Relaxed structures: R-3 La4Ti3O12(10-14) on F-43m GaAs(100)

1 cell of La4Ti3O12(10-14) on 4 of GaAs(100), with [1-210] along [001]; the film is strained by +4.6% and +1.8% in the plane and −2.0% along its normal. The learned potential PET-MAD placed the film on the substrate, for up to three pairs of terminations. DFT then relaxed up to 6 Å on each side of the interface, with the rest of the substrate held and the rest of the film rigid, and the same atoms of each slab alone.

The interface (32 As, 32 Ga, 20 La, 60 O and 15 Ti atoms), relaxed in r2SCAN+rVV10:
159
Lattice="3.9949 3.9949 0 -7.9899 7.9899 0 0 0 56" pbc="T T F"
Ga 0.001 -0.001 7.325
Ga -3.994 3.994 7.325
As -0.006 2.286 7.42
As -0.003 5.702 7.419
As -4.001 6.281 7.42
As -3.998 9.697 7.419
Ga 1.994 1.995 8.927
Ga -2.001 5.99 8.927
Ga 1.993 5.991 8.926
Ga -2.002 9.986 8.926
As -2 3.992 10.375
As 1.999 3.991 10.373
As -5.995 7.987 10.375
As -1.996 7.986 10.373
Ga 0 0 11.782
Ga -3.995 3.995 11.782
Ga 0 3.995 11.782
Ga -3.995 7.99 11.782
As 0 1.997 13.194
As -3.995 5.992 13.194
As 0 5.992 13.194
As -3.995 9.987 13.194
Ga -1.998 1.998 14.607
Ga 1.997 1.998 14.607
Ga -5.992 5.992 14.607
Ga -1.998 5.992 14.607
As -1.998 3.995 16.019
As 1.997 3.995 16.019
As -5.992 7.99 16.019
As -1.998 7.99 16.019
Ga 0 0 17.432
Ga -3.995 3.995 17.432
Ga 0 3.995 17.432
Ga -3.995 7.99 17.432
As 0 1.997 18.844
As -3.995 5.992 18.844
As 0 5.992 18.844
As -3.995 9.987 18.844
Ga -1.998 1.998 20.257
Ga 1.998 1.997 20.257
Ga -5.992 5.992 20.257
Ga -1.998 5.992 20.257
As -1.998 3.995 21.669
As 1.997 3.995 21.669
As -5.992 7.99 21.669
As -1.998 7.99 21.669
Ga -3.998 4.012 23.097
Ga 0.004 4.035 23.086
Ga 3.988 3.993 23.068
Ga -3.989 7.942 23.073
As -0.062 2.015 24.436
As -3.975 9.948 24.438
As 0.005 6.034 24.529
As -3.95 5.986 24.552
Ga 1.967 1.969 25.739
Ga -2.013 9.923 25.894
Ga -1.993 2.119 25.962
Ga -1.934 5.914 26.026
As 2.087 3.957 27.086
As -6.198 8.008 27.215
As -1.794 8.015 27.478
As -2.135 4.03 27.571
Ga -4.042 7.562 27.977
Ga 0.122 3.882 28.435
O -4.107 6.113 29.118
La 3.772 4.182 29.455
O -0.043 2.39 29.576
O 0.597 4.98 30.078
Ti -1.208 8.939 30.134
La -2.146 5.831 30.574
O -0.201 7.513 30.652
O -2.764 8.265 30.829
O -4.912 10.613 31.096
Ti 1.244 6.215 31.311
O -6.723 8.337 31.438
O -4.638 5.973 31.594
La 0.607 2.923 31.764
O 2.738 5.232 31.888
O -1.812 3.854 31.971
La -4.604 8.165 32.536
Ti -4.038 11.466 32.482
O 0.276 5.634 32.728
O -2.256 6.396 32.977
O -3.133 10.038 33.193
La -0.957 8.475 33.365
O 2.294 3.006 33.567
Ti -1.455 4.999 33.852
O 0.512 0.725 33.995
O -0.254 3.317 34.442
La 1.984 5.566 34.495
O -2.863 4.118 34.658
O -4.737 6.55 34.701
Ti 1.32 2.187 35.014
O -0.603 5.866 35.308
O -2.465 8.247 35.261
O -5.107 9.074 35.556
La -3.27 10.755 35.574
O 2.104 3.679 36.069
Ti -3.87 7.373 36.16
O 0.328 1.445 36.536
O -2.223 2.303 36.848
La -0.476 7.982 36.767
O -3.016 5.953 36.976
La -0.767 4.268 37.054
O -5.566 6.815 37.288
Ti 2.628 4.877 37.66
O -3.34 8.572 37.756
La -5.969 9.486 38.244
O -4.123 11.166 38.273
O -0.639 6.385 38.517
O 1.222 4.003 38.562
Ti -2.563 10.065 38.806
O -0.491 1.759 39.1
O -2.353 4.14 39.053
O -1 8.962 39.349
La -3.158 6.648 39.366
O -5.774 7.562 39.861
Ti 0.236 7.261 39.953
O -3.555 9.323 40.328
O 1.884 2.19 40.64
La -0.363 3.875 40.559
La 3.34 4.155 40.846
O 1.091 5.841 40.768
O -1.459 6.703 41.08
O -3.228 4.465 41.548
Ti -5.25 8.76 41.453
La -1.862 9.374 42.036
O -4.012 7.059 42.065
O -0.527 2.278 42.309
O -6.656 7.886 42.355
Ti -2.451 5.958 42.598
O 1.754 4.028 42.846
O -4.374 9.637 42.893
O -0.878 4.845 43.2
La 1.043 6.48 43.209
O -1.725 7.497 43.626
Ti 0.368 3.155 43.737
O -3.422 5.279 44.087
La -4.14 11.562 44.239
O 1.204 1.734 44.506
O -5.979 6.066 44.49
O -1.193 2.636 45.123
Ti -1.017 8.559 45.081
La -4.414 7.837 45.172
O 0.903 4.307 45.406
O 0.183 6.937 45.43
La -1.616 5.099 45.786
O -4.585 10.107 46.169
O -2.174 7.684 46.356
O -4.128 5.494 46.568
Ti 1.519 5.895 46.631
O -6.368 8.024 46.565
La 0.93 2.353 46.726
O 3.016 4.708 47.339
O -2.211 3.502 47.531
Ti -3.674 11.098 47.453
O -0.041 5.642 47.648
La -0.552 7.912 48.025
O -3.048 10.104 48.673

The strained slab of R-3 La4Ti3O12(10-14) alone (20 La, 60 O and 15 Ti atoms), relaxed in r2SCAN+rVV10:
95
Lattice="3.9949 3.9949 0 -7.9899 7.9899 0 0 0 33.6" pbc="T T F"
O -1.986 9.889 6.832
La 3.328 4.308 7.58
O -1.14 2.562 7.954
O 1.011 4.684 8.082
Ti -1.433 9.01 8.156
O -0.162 7.445 8.281
La -2.066 5.815 8.914
Ti 1.312 6.274 9
O -5.036 10.673 9.035
O -2.73 8.134 9.104
O -6.947 8.459 9.241
O -4.547 6.047 9.443
La 0.479 3.042 9.818
O 2.669 5.227 10.146
O -2.06 3.856 10.22
O 0.046 5.556 10.497
La -4.73 8.257 10.541
Ti -4.113 11.569 10.476
O -2.362 6.417 11.127
O -3.166 10.088 11.106
La -0.996 8.55 11.348
O 2.283 2.928 11.53
O 0.621 0.682 11.948
Ti -1.518 4.989 11.893
O -0.265 3.32 12.417
La 1.823 5.639 12.407
O -4.786 6.583 12.669
O -2.922 4.129 12.762
Ti 1.316 2.202 12.999
O -2.469 8.262 13.247
O -0.607 5.881 13.294
O -5.111 9.089 13.542
La -3.274 10.77 13.56
O 2.1 3.694 14.055
Ti -3.875 7.388 14.146
O 0.324 1.46 14.522
O -2.227 2.318 14.834
La -0.48 7.997 14.752
La -0.772 4.283 15.04
O -3.021 5.968 14.962
O -5.57 6.83 15.274
Ti 2.623 4.893 15.646
O -3.345 8.587 15.742
La -5.973 9.502 16.23
O -4.128 11.181 16.259
O 1.217 4.019 16.548
O -0.643 6.4 16.503
Ti -2.567 10.08 16.792
O -2.357 4.155 17.039
O -0.495 1.774 17.086
O -1.004 8.977 17.335
La -3.162 6.663 17.352
O -5.778 7.577 17.847
Ti 0.232 7.276 17.939
O -3.559 9.338 18.314
La -0.368 3.89 18.545
O 1.88 2.206 18.626
La 3.335 4.171 18.832
O 1.087 5.856 18.754
O -1.464 6.718 19.067
Ti -5.255 8.776 19.438
O -3.232 4.48 19.534
La -1.866 9.39 20.022
O -4.016 7.074 20.051
O -0.531 2.293 20.295
O -6.66 7.902 20.341
Ti -2.455 5.973 20.584
O 1.75 4.043 20.832
O -4.378 9.652 20.879
O -0.882 4.86 21.186
La 1.039 6.495 21.195
O -1.73 7.512 21.611
Ti 0.363 3.17 21.723
O -3.426 5.294 22.073
La -4.144 11.577 22.224
O 1.2 1.749 22.492
O -5.983 6.081 22.476
O -1.197 2.651 23.109
Ti -1.021 8.574 23.067
La -4.418 7.852 23.159
O 0.899 4.323 23.392
O 0.178 6.953 23.416
La -1.62 5.115 23.772
O -4.589 10.122 24.155
O -2.179 7.699 24.342
O -4.133 5.509 24.554
Ti 1.514 5.911 24.617
O -6.372 8.04 24.551
La 0.925 2.369 24.712
O 3.011 4.723 25.325
Ti -3.679 11.113 25.439
O -2.215 3.517 25.517
O -0.046 5.657 25.634
La -0.556 7.927 26.011
O -3.053 10.119 26.66

The interface (32 As, 32 Ga, 20 La, 60 O and 15 Ti atoms), relaxed in r2SCAN+rVV10:
159
Lattice="3.9949 3.9949 0 -7.9899 7.9899 0 0 0 56" pbc="T T F"
Ga 0.001 -0.001 7.274
Ga -3.994 3.994 7.274
As -0.006 2.286 7.369
As -0.003 5.702 7.369
As -4.001 6.281 7.369
As -3.998 9.697 7.369
Ga 1.994 1.995 8.877
Ga -2.001 5.99 8.877
Ga 1.993 5.991 8.876
Ga -2.002 9.986 8.876
As -2 3.992 10.324
As 1.999 3.991 10.323
As -5.995 7.987 10.324
As -1.996 7.986 10.323
Ga 0 0 11.732
Ga -3.995 3.995 11.732
Ga 0 3.995 11.732
Ga -3.995 7.99 11.732
As 0 1.997 13.144
As -3.995 5.992 13.144
As 0 5.992 13.144
As -3.995 9.987 13.144
Ga -1.998 1.998 14.557
Ga 1.997 1.998 14.557
Ga -5.992 5.992 14.557
Ga -1.998 5.992 14.557
As -1.998 3.995 15.969
As 1.997 3.995 15.969
As -5.992 7.99 15.969
As -1.998 7.99 15.969
Ga 0 0 17.381
Ga -3.995 3.995 17.381
Ga 0 3.995 17.381
Ga -3.995 7.99 17.381
As 0 1.997 18.794
As -3.995 5.992 18.794
As 0 5.992 18.794
As -3.995 9.987 18.794
Ga -1.998 1.998 20.206
Ga 1.998 1.997 20.206
Ga -5.992 5.992 20.206
Ga -1.998 5.992 20.206
As -1.998 3.995 21.619
As 1.997 3.995 21.619
As -5.992 7.99 21.619
As -1.998 7.99 21.619
Ga -0.017 0.023 23.05
Ga 0.006 3.949 23.041
Ga -3.986 8.046 23.003
Ga -0.002 7.957 23.024
As -3.987 6.023 24.327
As 0.042 5.935 24.441
As -4.098 10.018 24.449
As 0.008 1.985 24.529
Ga -6.011 6.12 25.675
Ga -2.019 5.903 25.755
Ga 1.97 1.98 26.045
Ga 2.009 5.931 25.961
As -1.689 8.073 26.909
As -2.31 3.966 27.351
As 2.211 3.967 27.547
As -6.155 7.86 27.459
Ga -3.823 7.711 27.762
Ga -0.071 4.429 27.884
O -0.349 5.906 29.05
O -3.241 6.608 29.202
La -5.201 5.226 29.664
Ti -1.909 5.664 30.116
O -0.109 1.475 30.33
La 1.428 6.268 30.631
O -3.331 4.62 30.904
O -0.777 4.044 30.965
O -5.497 7.086 31.006
Ti 0.592 2.719 31.394
O -3.145 8.94 31.377
O -1.335 6.709 31.455
La -3.926 11.439 31.742
O -5.748 9.74 31.957
O 1.738 4.348 32.064
Ti -4.567 8.078 32.215
O -0.267 2.1 32.862
O -2.867 2.867 33.017
O -3.731 6.588 33.142
La -1.299 8.75 33.056
La -1.553 4.959 33.246
O -6.283 7.429 33.509
Ti 1.949 5.461 33.853
O -3.907 9.154 33.962
La 1.438 2.04 34.498
O 3.179 3.76 34.502
O 0.513 4.602 34.653
O -1.339 7.023 34.712
Ti -3.249 10.656 35.005
O -1.177 2.35 35.3
O -3.039 4.731 35.253
O -1.686 9.553 35.548
La -3.844 7.239 35.566
O -6.46 8.153 36.061
Ti -0.45 7.852 36.152
O -4.241 9.914 36.528
O 1.198 2.782 36.84
La -1.05 4.466 36.758
La 2.654 4.747 37.046
O 0.405 6.432 36.968
O -2.145 7.294 37.28
O -3.914 5.056 37.748
Ti -5.936 9.352 37.652
La -2.548 9.966 38.235
O -4.698 7.65 38.265
O -1.213 2.869 38.508
O -7.342 8.478 38.554
Ti -3.137 6.549 38.798
O 1.068 4.619 39.045
O -5.06 10.228 39.092
O -1.574 5.446 39.341
La 0.263 7.127 39.358
Ti -0.337 3.745 39.945
O -2.353 8.041 39.853
O -4.129 5.807 40.32
La 3.057 4.354 40.551
O -2.685 10.66 40.632
O 0.517 2.325 40.76
La -5.224 8.63 40.838
O -2.033 3.187 41.072
Ti -1.829 9.24 41.444
O 0.193 4.944 41.54
La -2.436 5.859 42.028
O -0.591 7.538 42.057
O -3.235 8.366 42.346
O -5.096 10.747 42.301
Ti 0.97 6.437 42.59
O -6.81 8.502 42.837
O -4.948 6.121 42.885
La 0.311 3.038 43.084
O 2.516 5.384 43.106
O -2.43 3.994 43.617
Ti -4.192 11.601 43.741
O -0.031 5.752 44.117
La -4.676 8.024 44.397
O -2.564 6.583 44.536
La -0.859 8.31 44.487
O -3.383 10.208 44.585
O 1.992 3.202 44.702
O 0.041 0.832 45.484
Ti -1.629 5.058 45.457
O -0.518 3.418 45.602
La 1.738 5.645 45.774
Ti 1.241 2.401 46.155
O -3.091 4.138 46.212
O -5.038 6.265 46.299
O -5.416 9.128 46.401
O -0.796 6.041 46.703
La -3.601 10.81 46.997
O 1.883 3.662 47.269
O -3.007 8.497 47.527
Ti -4.467 7.293 47.794
La -0.806 8.148 47.935
O -6.06 7.508 48.546
O -3.735 5.944 48.73

The strained slab of R-3 La4Ti3O12(10-14) alone (20 La, 60 O and 15 Ti atoms), relaxed in r2SCAN+rVV10:
95
Lattice="3.9949 3.9949 0 -7.9899 7.9899 0 0 0 33.6" pbc="T T F"
O -2.932 6.052 6.857
O -0.228 6.707 7.184
La -4.746 5.019 7.587
Ti -1.594 5.707 8.031
O -0.161 1.381 8.376
O -0.437 4.178 8.529
La 1.462 6.26 8.757
O -5.412 6.896 8.985
O -3.046 4.642 9.068
Ti 0.617 2.705 9.339
O -3.225 8.891 9.405
O -1.322 6.74 9.54
La -3.915 11.304 9.788
O -5.831 9.674 9.909
O 1.782 4.304 10.158
Ti -4.599 7.975 10.208
O -0.371 2.411 10.804
La -1.363 8.71 11.029
O 1.024 6.807 11.08
La -1.639 4.985 11.238
O -3.749 6.569 11.184
O -6.295 7.421 11.493
Ti 1.893 5.436 11.893
O -3.945 9.179 11.955
La 1.361 2.07 12.492
O 3.181 3.776 12.493
O 0.506 4.576 12.724
O -1.381 7.006 12.733
Ti -3.272 10.646 13.015
O -1.2 2.341 13.309
O -3.061 4.722 13.262
La -3.866 7.23 13.575
O -1.709 9.544 13.558
O -6.483 8.144 14.07
Ti -0.472 7.842 14.162
O -4.264 9.905 14.537
O 1.175 2.772 14.849
La -1.072 4.457 14.768
O 0.382 6.423 14.977
La 2.631 4.737 15.055
O -2.168 7.285 15.29
Ti -5.959 9.342 15.662
O -3.937 5.047 15.757
La -2.571 9.956 16.245
O -4.72 7.641 16.274
O -1.235 2.86 16.518
O -7.365 8.468 16.564
Ti -3.16 6.54 16.807
O 1.046 4.61 17.055
O -5.082 10.219 17.102
O -1.597 5.437 17.35
La 0.24 7.118 17.368
O -2.376 8.032 17.863
Ti -0.36 3.735 17.954
O -4.152 5.798 18.329
La 3.035 4.345 18.56
O -2.708 10.65 18.642
O 0.494 2.316 18.769
La -5.247 8.62 18.848
O -2.056 3.178 19.082
O 0.17 4.935 19.549
Ti -1.852 9.23 19.454
La -2.459 5.849 20.037
O -0.613 7.529 20.066
O -5.118 10.738 20.31
O -3.258 8.356 20.356
Ti 0.947 6.427 20.6
O -6.832 8.493 20.847
O -4.97 6.112 20.894
La 0.289 3.029 21.093
O 2.494 5.375 21.115
O -2.452 3.985 21.626
Ti -4.215 11.592 21.75
O -0.054 5.742 22.126
La -4.698 8.014 22.407
O -2.586 6.574 22.546
La -0.881 8.3 22.496
O -3.405 10.199 22.595
O 1.97 3.193 22.711
O 0.018 0.823 23.493
Ti -1.651 5.049 23.467
O -0.541 3.409 23.612
La 1.715 5.636 23.783
Ti 1.218 2.391 24.165
O -3.114 4.128 24.221
O -5.061 6.256 24.309
O -5.438 9.119 24.41
O -0.819 6.031 24.712
La -3.623 10.801 25.007
O 1.86 3.653 25.278
O -3.029 8.488 25.537
Ti -4.49 7.284 25.803
La -0.829 8.139 25.945
O -6.083 7.499 26.556
O -3.758 5.935 26.739

The interface (32 As, 32 Ga, 20 La, 60 O and 15 Ti atoms), relaxed in r2SCAN+rVV10:
159
Lattice="3.9949 3.9949 0 -7.9899 7.9899 0 0 0 57.6" pbc="T T F"
As 0.002 5.972 7.148
As -3.993 9.967 7.148
Ga -1.498 5.989 8.933
Ga 1.494 5.989 8.94
Ga -5.493 9.984 8.933
Ga -2.501 9.984 8.94
As -1.999 3.994 10.26
As 1.998 3.991 10.261
As -5.993 7.989 10.26
As -1.997 7.986 10.261
Ga 0 0.022 11.693
Ga -3.995 4.017 11.693
Ga -0.001 3.974 11.692
Ga -3.996 7.969 11.692
As 0 1.997 13.108
As -3.995 5.992 13.108
As 0 5.992 13.108
As -3.995 9.987 13.108
Ga -1.998 1.998 14.52
Ga 1.997 1.998 14.52
Ga -5.992 5.992 14.52
Ga -1.998 5.992 14.52
As -1.998 3.995 15.932
As 1.997 3.995 15.932
As -5.992 7.99 15.932
As -1.998 7.99 15.932
Ga 0 0 17.345
Ga -3.995 3.995 17.345
Ga 0 3.995 17.345
Ga -3.995 7.99 17.345
As 0 1.997 18.757
As -3.995 5.992 18.757
As 0 5.992 18.757
As -3.995 9.987 18.757
Ga -1.998 1.998 20.17
Ga 1.998 1.997 20.17
Ga -5.992 5.992 20.17
Ga -1.998 5.992 20.17
As -1.998 3.995 21.582
As 1.997 3.995 21.582
As -5.992 7.99 21.582
As -1.998 7.99 21.582
Ga 0 0 22.994
Ga -3.995 3.995 22.994
Ga 0 3.995 22.994
Ga -3.995 7.99 22.994
As 0.105 1.99 24.386
As -4.052 6.001 24.417
As -0.043 5.998 24.378
As -4.007 9.977 24.441
Ga -1.959 1.964 25.617
Ga -2.045 6.069 25.797
Ga -2.04 10.008 25.898
Ga -5.949 9.901 25.952
As -2.065 3.942 27.003
As 2.064 4.087 27.147
As -2.156 8 27.341
As -6.074 7.913 27.454
Ga -0.032 3.794 28.229
Ga -4.009 4.351 28.376
Ga -0.181 0.332 28.859
Ga -4.112 7.651 28.98
As 0.301 2.39 29.978
As -3.413 5.644 30.173
O -4.597 8.694 30.498
O -4.369 11.392 30.473
La -6.194 6.565 31.398
Ti -5.468 9.978 31.533
O -1.685 3.7 32.213
La -0.931 1.165 32.435
O 1.196 3.542 32.517
O -6.437 8.72 32.515
O -4.316 6.603 32.886
O -4.356 10.58 32.944
Ti -0.376 4.519 33.097
O -2.216 8.744 33.06
La -3.749 4.042 33.48
O -1.408 6.128 33.631
O 1.243 5.8 33.957
Ti -3.11 7.374 33.965
O -0.642 3.615 34.619
O -0.209 0.985 34.73
La -6.319 6.657 34.794
La 1.896 2.397 34.871
O -4.517 8.3 34.913
O -3.634 5.72 35.233
Ti -1.596 1.893 35.586
O -1.897 8.102 35.647
La -0.983 5.364 36.213
O 0.7 7.191 36.239
O 1.555 4.486 36.423
O -4.045 10.632 36.436
Ti -4.402 4.737 36.73
O -0.723 2.814 37.025
O -6.331 8.942 36.978
O -5.504 6.3 37.273
La -3.823 8.137 37.291
O -2.91 5.521 37.786
Ti -7.206 7.536 37.877
O -1.148 7.74 38.253
La 1.394 2.941 38.483
O -0.291 5.189 38.565
O 3.359 4.396 38.693
La -2.321 2.65 38.771
O -3.769 9.836 39.005
Ti -1.711 6.045 39.377
O -6.007 8.067 39.473
La -5.092 5.438 39.96
O -3.413 7.283 39.99
O -0.204 2.778 40.233
O -2.585 4.639 40.279
Ti -4.514 8.844 40.523
O 1.547 5.059 40.77
O -0.835 6.921 40.817
La 0.059 0.259 41.083
O 2.374 2.417 41.066
O -3.022 9.628 41.578
Ti 0.672 3.653 41.67
O -5.255 7.852 42.045
La -2.714 3.053 42.276
O -4.398 5.301 42.357
O -0.748 4.508 42.485
La -2.433 6.756 42.563
O 0.114 1.958 42.797
Ti -5.818 6.157 43.169
O 1.871 4.184 43.265
La -5.204 9.545 43.753
O -3.525 11.39 43.782
O -0.316 6.885 44.026
O -2.697 8.746 44.071
Ti -0.631 0.966 44.315
O -2.56 5.171 44.562
O -4.942 7.033 44.61
O -1.683 2.512 44.831
La -0.034 4.302 44.809
O 0.921 1.561 45.342
Ti -3.456 3.794 45.466
O 2.679 3.96 45.842
La -3.039 7.305 46.123
La -6.748 7.127 46.212
O -0.855 8.598 46.31
O -4.479 9.417 46.261
O 0.13 5.983 46.427
Ti 1.986 2.362 47.182
O -2.24 4.032 47.209
O 0.346 3.473 47.327
La -1.423 1.734 47.499
Ti -0.672 5.232 47.88
O -6.925 8.89 47.937
O -4.797 6.943 48.024
O -1.934 6.565 48.126
O 2.968 3.194 48.428
La -4.247 4.385 48.722
O 0.59 5.874 48.994
O -2.566 8.974 49.252
Ti -3.769 7.513 49.519
La -6.909 7.18 49.66
O -3.555 5.921 50.271
O -5.118 8.246 50.455
